Relaxed crystal structures

RhSnTe (P21/c), relaxed in r2SCAN+rVV10:
{"group": "P2_1/c", "cell": {"a": 6.694, "b": 6.62, "c": 6.787, "beta": 117.1}, "sites": [["Sn", "4e", 0.151, 0.1518, 0.3338], ["Rh", "4e", 0.234, 0.5028, 0.2159], ["Te", "4e", 0.3437, 0.6284, 0.6316]]}

Pr3SnTe2 (C2/c), relaxed in r2SCAN+rVV10:
{"group": "C2/c", "cell": {"a": 7.871, "b": 13.589, "c": 7.853, "beta": 109.56}, "sites": [["Pr", "4c", 0.25, 0.25, 0], ["Pr", "8f", 0.2391, 0.0798, 0.4991], ["Sn", "4e", 0, 0.914, 0.25], ["Te", "4e", 0, 0.2527, 0.25], ["Te", "4e", 0, 0.5829, 0.25]]}
